Relaxed structures from a DFT study of Cr on La's site in La2O3 (P-3m1)

They can include metastable forms and reference structures, such as a clean host or a free molecule. Learned potentials proposed many of the starting structures, and made any amorphous part.

A periodic cell (CrLa47O72, net moment 3 μB), relaxed in r2SCAN:
120
Lattice="0 13.632 0 11.8057 -6.816 0 0 -6.816 -12.2535" pbc="T T T"
O 5.924 -7.969 -11.402
O 9.856 -7.958 -11.355
Cr 1.916 -5.643 -11.391
O 0.238 -4.674 -11.362
O 1.973 -1.113 -11.4
O 9.825 -1.145 -11.403
O 7.885 2.252 -11.35
O 3.639 -4.782 -11.333
O 7.842 -4.562 -11.343
O 5.87 -1.166 -11.347
O 0.001 2.322 -11.342
O 3.936 2.305 -11.34
O 2.029 6.066 -11.336
La 7.881 -9.099 -10.707
La 5.827 -5.717 -10.691
La 9.842 -5.673 -10.7
La 0.046 -2.302 -10.701
La 3.869 -2.344 -10.695
La 7.865 -2.28 -10.709
La 5.897 1.124 -10.699
La 9.896 1.117 -10.697
La 1.964 1.152 -10.703
La 0.031 4.645 -10.697
La 3.922 4.629 -10.697
O 9.926 -10.276 -9.262
O 5.786 -3.485 -9.261
O 1.968 3.562 -9.279
O 7.858 -6.83 -9.186
O 9.842 -3.385 -9.196
O 0.004 -0.005 -9.219
O 3.931 -0.019 -9.195
O 7.883 -0.009 -9.203
O 5.91 3.413 -9.182
O 4.193 -6.959 -9.058
O 1.965 -3.135 -9.113
O 11.567 -0.119 -9.11
La 9.85 -7.95 -7.697
La 3.927 -4.57 -7.733
La 7.856 -4.563 -7.688
La 11.782 -4.511 -7.703
La 1.971 -1.138 -7.695
La 5.881 -1.139 -7.693
La 9.834 -1.129 -7.687
La 3.96 2.291 -7.697
La 7.88 2.257 -7.686
La 1.982 5.71 -7.744
La 5.91 5.677 -7.671
La 0.015 9.081 -7.743
O 1.962 1.202 -7.067
O 1.965 7.961 -7.07
O 11.783 -9.094 -7.014
O 5.911 -5.656 -6.98
O 9.835 -5.676 -7.043
O 3.958 -2.293 -7.005
O 7.821 -2.301 -7.039
O 5.908 1.13 -7.034
O 9.837 1.165 -6.997
O 0.022 4.544 -7.013
O 3.915 4.523 -6.997
O 7.924 4.509 -7.022
O 1.972 5.709 -5.26
O 9.833 -7.943 -5.24
O 3.924 -4.562 -5.233
O 7.873 -4.546 -5.22
O 11.788 -4.534 -5.244
O 1.973 -1.121 -5.227
O 5.903 -1.133 -5.228
O 9.822 -1.133 -5.211
O 3.947 2.262 -5.236
O 7.869 2.267 -5.212
O 5.916 5.673 -5.195
O 0.012 9.084 -5.249
La 11.8 -9.092 -4.602
La 5.897 -5.678 -4.568
La 9.833 -5.685 -4.588
La 3.938 -2.291 -4.599
La 7.863 -2.279 -4.582
La 5.91 1.131 -4.581
La 9.854 1.147 -4.577
La 1.958 1.157 -4.627
La 3.919 4.549 -4.593
La 7.885 4.54 -4.573
La 0.015 4.567 -4.605
La 1.961 7.956 -4.587
O 11.796 -6.799 -3.082
O 1.963 3.421 -3.108
O 9.871 3.432 -3.054
O 0.015 6.817 -3.056
O 1.965 10.251 -3.053
O 5.885 -3.403 -3.049
O 9.847 -3.422 -3.044
O 3.926 0.018 -3.045
O 7.842 0.002 -3.021
O 5.881 3.376 -3.031
O 3.916 6.79 -3.026
O 7.9 6.818 -3.033
La 11.753 -4.509 -1.649
La 1.982 -1.135 -1.642
La 5.909 -1.14 -1.563
La 3.954 2.264 -1.631
La 1.972 5.692 -1.562
La 9.838 5.684 -1.564
La 7.871 -4.56 -1.541
La 9.841 -1.13 -1.548
La 7.854 2.257 -1.535
La 5.883 5.662 -1.539
La 0.002 9.12 -1.534
La 3.934 9.101 -1.534
O 1.925 1.168 -1.005
O 9.867 -5.661 -0.88
O 7.881 -2.284 -0.899
O 3.894 -2.249 -0.882
O 9.845 1.147 -0.887
O 5.864 1.151 -0.871
O 0 4.522 -0.89
O 3.925 4.475 -0.868
O 7.862 4.535 -0.899
O 5.894 7.94 -0.886
O 1.963 7.972 -0.887
O 0.061 11.408 -0.869

A periodic cell (CrLa47O72, charge -1, net moment 4 μB), relaxed in r2SCAN:
120
Lattice="0 13.632 0 11.8057 -6.816 0 0 -6.816 -12.2535" pbc="T T T"
O 5.941 -7.96 -11.358
O 9.869 -7.971 -11.374
O 7.9 -4.55 -11.374
O 9.83 -1.162 -11.409
O 1.971 -1.112 -11.396
O 5.901 -1.138 -11.372
O 7.899 2.249 -11.359
O 0.004 2.279 -11.369
O 3.949 2.269 -11.361
O 11.711 -11.315 -11.338
O 3.93 -4.54 -11.298
O 1.972 5.699 -11.316
Cr 2.733 -6.111 -11.103
La 7.908 -9.109 -10.71
La 5.938 -5.678 -10.702
La 9.864 -5.695 -10.702
La 0.048 -2.318 -10.704
La 3.909 -2.274 -10.702
La 7.867 -2.278 -10.706
La 1.972 1.147 -10.7
La 5.919 1.122 -10.7
La 9.896 1.102 -10.699
La 3.96 4.535 -10.708
La 0.005 4.576 -10.705
O 3.835 -6.752 -9.422
O 7.894 -6.83 -9.196
O 11.79 -6.777 -9.167
O 5.93 -3.387 -9.221
O 9.816 -3.424 -9.179
O 3.938 0.027 -9.198
O 7.844 -0.028 -9.175
O 1.952 3.406 -9.213
O 5.931 3.422 -9.196
O 9.823 -10.21 -9.141
O 1.978 -3.13 -9.042
O 11.571 -0.179 -9.048
La 3.858 -4.511 -7.799
La 1.891 5.713 -7.781
La 0.003 9.091 -7.757
La 9.851 -7.948 -7.668
La 7.859 -4.542 -7.688
La 11.796 -4.549 -7.675
La 1.969 -1.133 -7.673
La 5.912 -1.128 -7.68
La 9.838 -1.141 -7.662
La 3.93 2.289 -7.698
La 7.886 2.277 -7.681
La 5.93 5.668 -7.705
O 5.848 -5.686 -7.115
O 3.915 4.599 -7.108
O 1.947 7.952 -7.071
O 11.781 -9.092 -6.993
O 9.824 -5.678 -6.994
O 3.968 -2.27 -7.014
O 7.839 -2.297 -6.986
O 1.975 1.18 -7.011
O 5.905 1.152 -7.025
O 9.834 1.161 -7
O 0.005 4.514 -6.979
O 7.87 4.559 -7.005
O 3.913 -4.547 -5.292
O 3.949 2.308 -5.266
O 1.955 5.679 -5.251
O 5.9 5.683 -5.272
O 0.012 9.086 -5.261
O 9.848 -7.942 -5.181
O 7.842 -4.567 -5.242
O 11.799 -4.557 -5.211
O 1.978 -1.137 -5.216
O 5.904 -1.116 -5.213
O 9.84 -1.136 -5.19
O 7.874 2.285 -5.22
La 5.865 -5.673 -4.622
La 0.016 -2.288 -4.58
La 3.946 -2.289 -4.594
La 7.863 -2.284 -4.561
La 1.98 1.148 -4.571
La 9.852 1.146 -4.581
La 5.901 1.153 -4.579
La -0.001 4.527 -4.56
La 3.923 4.564 -4.62
La 7.865 4.556 -4.565
La 1.964 7.949 -4.611
La 9.829 -5.657 -4.548
O 5.877 -3.425 -3.092
O 9.788 -3.419 -3.092
O 3.938 0.046 -3.055
O 2.023 3.351 -3.051
O 5.9 3.423 -3.076
O 9.859 3.387 -3.059
O 0.024 6.828 -3.062
O 3.949 6.822 -3.094
O 7.848 6.808 -3.063
O 1.985 10.206 -3.075
O 0.101 0.015 -3.001
O 7.854 0.009 -3.041
La 7.891 -4.565 -1.555
La 9.857 -1.157 -1.562
La 1.978 -1.133 -1.56
La 5.915 -1.121 -1.552
La 3.952 2.286 -1.554
La 7.895 2.258 -1.565
La 1.977 5.691 -1.569
La 5.909 5.681 -1.565
La 9.849 5.659 -1.571
La 0.015 9.081 -1.56
La 3.949 9.089 -1.565
La 0.08 2.212 -1.429
O 9.857 -5.71 -0.928
O 3.951 -2.275 -0.895
O 7.876 -2.285 -0.911
O 5.919 1.147 -0.882
O 9.856 1.115 -0.905
O 0.031 4.528 -0.941
O 3.938 4.547 -0.896
O 7.87 4.533 -0.92
O 1.985 7.96 -0.901
O 5.911 7.952 -0.895
O 0.023 11.359 -0.908
O 2.079 1.087 -0.744
